Relaxed structures: Fm-3m Pd(111) on P4/mbm Hf3Ge2(110)

11 cells of Pd(111) on 2 of Hf3Ge2(110), with [2-31] along [001]; the film is strained by +3.7% and −1.6% in the plane and −0.8% along its normal. The learned potential PET-MAD placed the film on the substrate, for up to three pairs of terminations. DFT then relaxed up to 6 Å on each side of the interface, with the rest of the substrate held and the rest of the film rigid, and the same atoms of each slab alone.

The interface (Ge24Hf36Pd66), relaxed in r2SCAN+rVV10:
126
Lattice="7.3683 0 0 0 10.0244 0 0 0 40.32" pbc="T T F"
Ge 3.679 6.229 6.997
Ge 7.363 6.229 6.997
Ge 3.68 8.806 6.998
Ge 7.364 8.806 6.998
Hf 1.837 0.672 7.256
Hf 5.521 0.672 7.256
Hf 1.838 4.337 7.254
Hf 5.522 4.337 7.254
Ge 3.681 2.505 8.183
Ge 7.365 2.505 8.183
Hf 1.839 7.516 8.635
Hf 5.523 7.516 8.635
Hf 3.682 0.011 9.571
Hf 7.366 0.011 9.571
Hf 3.68 5.001 9.571
Hf 7.364 5.001 9.571
Hf 1.84 2.508 10.313
Hf 5.524 2.508 10.313
Ge 0 7.518 10.716
Ge 3.684 7.518 10.716
Ge 0 1.198 12.054
Ge 3.684 1.198 12.054
Ge 0 3.815 12.054
Ge 3.684 3.815 12.054
Hf 1.842 5.814 12.054
Hf 5.526 5.814 12.054
Hf 1.842 9.222 12.054
Hf 5.526 9.222 12.054
Ge 0 7.518 13.363
Ge 3.684 7.518 13.363
Hf 1.842 2.506 13.758
Hf 5.526 2.506 13.758
Hf 0 0 14.56
Hf 3.684 0 14.56
Hf 0 5.012 14.56
Hf 3.684 5.012 14.56
Hf 1.842 7.518 15.363
Hf 5.526 7.518 15.363
Ge 3.685 2.506 15.745
Ge 0.001 2.503 15.755
Hf 1.838 0.802 17.088
Hf 5.526 0.794 17.109
Hf 1.834 4.238 17.096
Hf 5.543 4.192 17.09
Ge 3.719 6.186 17.074
Ge 7.344 6.19 17.086
Ge 7.359 8.847 17.083
Ge 3.689 8.85 17.071
Ge 0.023 2.482 18.349
Ge 3.666 2.534 18.295
Hf 1.852 7.504 18.614
Hf 5.526 7.544 18.747
Hf 3.489 0.077 19.693
Hf 3.884 4.986 19.725
Hf 0.098 0.02 19.774
Hf 7.246 4.917 19.763
Hf 5.488 2.4 20.207
Hf 1.892 2.631 20.282
Ge 0.156 7.412 20.626
Ge 3.564 7.583 20.611
Pd 1.453 0.444 22.038
Pd 5.367 4.088 22.101
Pd 2.687 4.872 22.063
Pd 3.542 2.086 22.176
Pd 4.087 9.433 22.214
Pd 6.161 1.174 22.262
Pd 0.54 3.155 22.267
Pd 4.888 6.677 22.272
Pd 1.962 7.682 22.327
Pd 0.073 5.774 22.388
Pd 6.702 8.682 22.383
Pd 2.311 3.357 24.423
Pd 2.983 0.631 24.457
Pd 0.317 1.541 24.49
Pd 4.994 2.472 24.479
Pd 4.302 5.171 24.467
Pd 1.68 6.072 24.548
Pd 3.655 7.912 24.519
Pd 0.969 8.868 24.546
Pd 6.965 4.292 24.566
Pd 6.335 7.022 24.579
Pd 5.622 9.771 24.564
Pd 4.567 0.914 26.741
Pd 1.912 1.804 26.702
Pd 6.591 2.699 26.732
Pd 3.902 3.629 26.706
Pd 1.241 4.516 26.735
Pd 3.253 6.356 26.742
Pd 2.579 9.102 26.722
Pd 7.264 10.015 26.746
Pd 5.907 5.446 26.753
Pd 0.575 7.268 26.754
Pd 5.246 8.192 26.755
Pd 1.49 0.234 28.945
Pd 6.179 1.145 28.945
Pd 3.499 2.056 28.945
Pd 0.82 2.968 28.945
Pd 5.509 3.879 28.945
Pd 2.829 4.79 28.945
Pd 0.15 5.702 28.945
Pd 4.839 6.613 28.945
Pd 2.16 7.524 28.945
Pd 6.849 8.435 28.945
Pd 4.169 9.347 28.945
Pd 3.088 0.486 31.14
Pd 0.409 1.397 31.14
Pd 5.098 2.308 31.14
Pd 2.418 3.219 31.14
Pd 7.107 4.131 31.14
Pd 4.428 5.042 31.14
Pd 1.749 5.953 31.14
Pd 6.437 6.865 31.14
Pd 3.758 7.776 31.14
Pd 1.079 8.687 31.14
Pd 5.768 9.599 31.14
Pd 4.692 0.731 33.367
Pd 2.013 1.642 33.367
Pd 6.701 2.553 33.367
Pd 4.022 3.465 33.367
Pd 1.343 4.376 33.367
Pd 6.032 5.287 33.367
Pd 3.352 6.199 33.367
Pd 0.673 7.11 33.367
Pd 5.362 8.021 33.367
Pd 2.682 8.932 33.367
Pd 0.003 9.844 33.367

The strained slab of Fm-3m Pd(111) alone (Pd66), relaxed in r2SCAN+rVV10:
66
Lattice="7.3683 0 0 0 10.0244 0 0 0 25.6" pbc="T T F"
Pd 1.389 0.407 7.274
Pd 6.077 1.32 7.275
Pd 3.399 2.231 7.274
Pd 0.722 3.14 7.273
Pd 5.412 4.053 7.272
Pd 2.73 4.963 7.273
Pd 0.049 5.873 7.274
Pd 4.738 6.788 7.272
Pd 2.058 7.698 7.274
Pd 6.747 8.61 7.273
Pd 4.068 9.521 7.273
Pd 2.989 0.646 9.503
Pd 0.308 1.558 9.504
Pd 4.997 2.47 9.503
Pd 2.318 3.38 9.504
Pd 7.007 4.29 9.503
Pd 4.327 5.203 9.503
Pd 1.648 6.113 9.503
Pd 6.337 7.024 9.502
Pd 3.658 7.936 9.503
Pd 0.978 8.847 9.503
Pd 5.668 9.759 9.503
Pd 4.586 0.892 11.703
Pd 1.907 1.803 11.703
Pd 6.595 2.714 11.703
Pd 3.915 3.626 11.703
Pd 1.236 4.537 11.703
Pd 5.924 5.449 11.702
Pd 3.245 6.36 11.703
Pd 0.566 7.271 11.703
Pd 5.255 8.182 11.702
Pd 2.576 9.094 11.703
Pd 7.265 10.005 11.703
Pd 1.494 0.232 13.905
Pd 6.183 1.143 13.905
Pd 3.504 2.055 13.905
Pd 0.824 2.966 13.905
Pd 5.513 3.877 13.905
Pd 2.834 4.789 13.905
Pd 0.154 5.7 13.905
Pd 4.843 6.611 13.905
Pd 2.164 7.523 13.905
Pd 6.853 8.434 13.905
Pd 4.173 9.345 13.905
Pd 3.092 0.484 16.1
Pd 0.413 1.395 16.1
Pd 5.102 2.307 16.1
Pd 2.423 3.218 16.1
Pd 7.111 4.129 16.1
Pd 4.432 5.04 16.1
Pd 1.753 5.952 16.1
Pd 6.442 6.863 16.1
Pd 3.762 7.774 16.1
Pd 1.083 8.686 16.1
Pd 5.772 9.597 16.1
Pd 4.696 0.729 18.328
Pd 2.017 1.641 18.328
Pd 6.706 2.552 18.328
Pd 4.026 3.463 18.328
Pd 1.347 4.374 18.328
Pd 6.036 5.286 18.328
Pd 3.356 6.197 18.328
Pd 0.677 7.108 18.328
Pd 5.366 8.02 18.328
Pd 2.687 8.931 18.328
Pd 0.007 9.842 18.328

The interface (Ge24Hf36Pd66), relaxed in r2SCAN+rVV10:
126
Lattice="7.3683 0 0 0 10.0244 0 0 0 40.32" pbc="T T F"
Ge 3.681 7.519 6.734
Ge 7.365 7.519 6.734
Hf 1.838 2.506 7.229
Hf 5.522 2.506 7.229
Hf 0.002 5.011 7.839
Hf 3.686 5.011 7.839
Hf 3.68 10.022 7.837
Hf 7.364 10.022 7.837
Hf 1.841 7.52 8.775
Hf 5.525 7.52 8.775
Ge 3.683 2.506 9.134
Ge 7.367 2.506 9.134
Hf 1.842 0.803 10.417
Hf 5.526 0.803 10.417
Hf 1.841 4.212 10.42
Hf 5.525 4.212 10.42
Ge 3.683 6.189 10.423
Ge 7.367 6.189 10.423
Ge 0.001 8.848 10.423
Ge 3.685 8.848 10.423
Ge 0 2.506 11.726
Ge 3.684 2.506 11.726
Hf 1.842 7.518 12.122
Hf 5.526 7.518 12.122
Hf 0 0 12.925
Hf 3.684 0 12.925
Hf 0 5.012 12.925
Hf 3.684 5.012 12.925
Hf 1.842 2.506 13.727
Hf 5.526 2.506 13.727
Ge 0 7.518 14.122
Ge 3.684 7.518 14.122
Ge 0 1.198 15.431
Ge 3.684 1.198 15.431
Ge 0 3.815 15.431
Ge 3.684 3.815 15.431
Hf 1.842 5.814 15.431
Hf 5.526 5.814 15.431
Hf 1.842 9.222 15.431
Hf 5.526 9.222 15.431
Ge 0.003 7.518 16.771
Ge 3.682 7.518 16.77
Hf 1.843 2.505 17.116
Hf 5.527 2.507 17.106
Hf 0.007 5.025 17.934
Hf 3.684 10.011 17.936
Hf 3.688 5.033 17.957
Hf 7.362 10.003 17.959
Hf 1.843 7.519 18.855
Hf 5.528 7.515 18.85
Ge 3.691 2.516 19.109
Ge 7.363 2.497 19.108
Hf 1.854 0.89 20.361
Hf 5.514 0.92 20.405
Hf 1.831 4.118 20.369
Hf 5.542 4.1 20.393
Ge 0.037 6.107 20.42
Ge 3.656 8.929 20.421
Ge 3.727 6.153 20.487
Ge 7.323 8.88 20.49
Pd 2.094 6.14 22.35
Pd 1.576 8.899 22.357
Pd 3.568 0.669 22.479
Pd 0.77 1.647 22.506
Pd 2.905 3.332 22.509
Pd 0.098 4.318 22.483
Pd 6.816 7.113 22.492
Pd 4.204 7.9 22.494
Pd 5.525 2.505 22.559
Pd 4.821 5.24 22.617
Pd 6.213 9.768 22.619
Pd 1.743 4.605 24.731
Pd 1.065 7.334 24.716
Pd 3.081 9.151 24.733
Pd 0.438 0.029 24.765
Pd 5.095 0.943 24.823
Pd 2.417 1.86 24.763
Pd 7.1 2.8 24.8
Pd 4.413 3.695 24.831
Pd 6.426 5.525 24.792
Pd 3.693 6.437 24.793
Pd 5.744 8.219 24.817
Pd 2.006 0.301 26.985
Pd 6.706 1.203 27.004
Pd 4.009 2.123 27.009
Pd 1.341 3.04 26.989
Pd 6.027 3.945 27.016
Pd 3.323 4.862 27.009
Pd 0.666 5.773 26.983
Pd 5.333 6.669 27.011
Pd 2.648 7.603 26.986
Pd 7.357 8.497 26.993
Pd 4.667 9.409 27.01
Pd 3.591 0.556 29.206
Pd 0.911 1.467 29.206
Pd 5.6 2.378 29.206
Pd 2.921 3.29 29.206
Pd 0.241 4.201 29.206
Pd 4.93 5.112 29.206
Pd 2.251 6.024 29.206
Pd 6.94 6.935 29.206
Pd 4.261 7.846 29.206
Pd 1.581 8.758 29.206
Pd 6.27 9.669 29.206
Pd 5.189 0.808 31.401
Pd 2.51 1.719 31.401
Pd 7.199 2.63 31.401
Pd 4.519 3.541 31.401
Pd 1.84 4.453 31.401
Pd 6.529 5.364 31.401
Pd 3.849 6.275 31.401
Pd 1.17 7.187 31.401
Pd 5.859 8.098 31.401
Pd 3.179 9.009 31.401
Pd 0.5 9.921 31.401
Pd 2.104 0.141 33.629
Pd 6.793 1.053 33.629
Pd 4.113 1.964 33.629
Pd 1.434 2.875 33.629
Pd 6.123 3.787 33.629
Pd 3.443 4.698 33.629
Pd 0.764 5.609 33.629
Pd 5.453 6.521 33.629
Pd 2.774 7.432 33.629
Pd 0.094 8.343 33.629
Pd 4.783 9.255 33.629
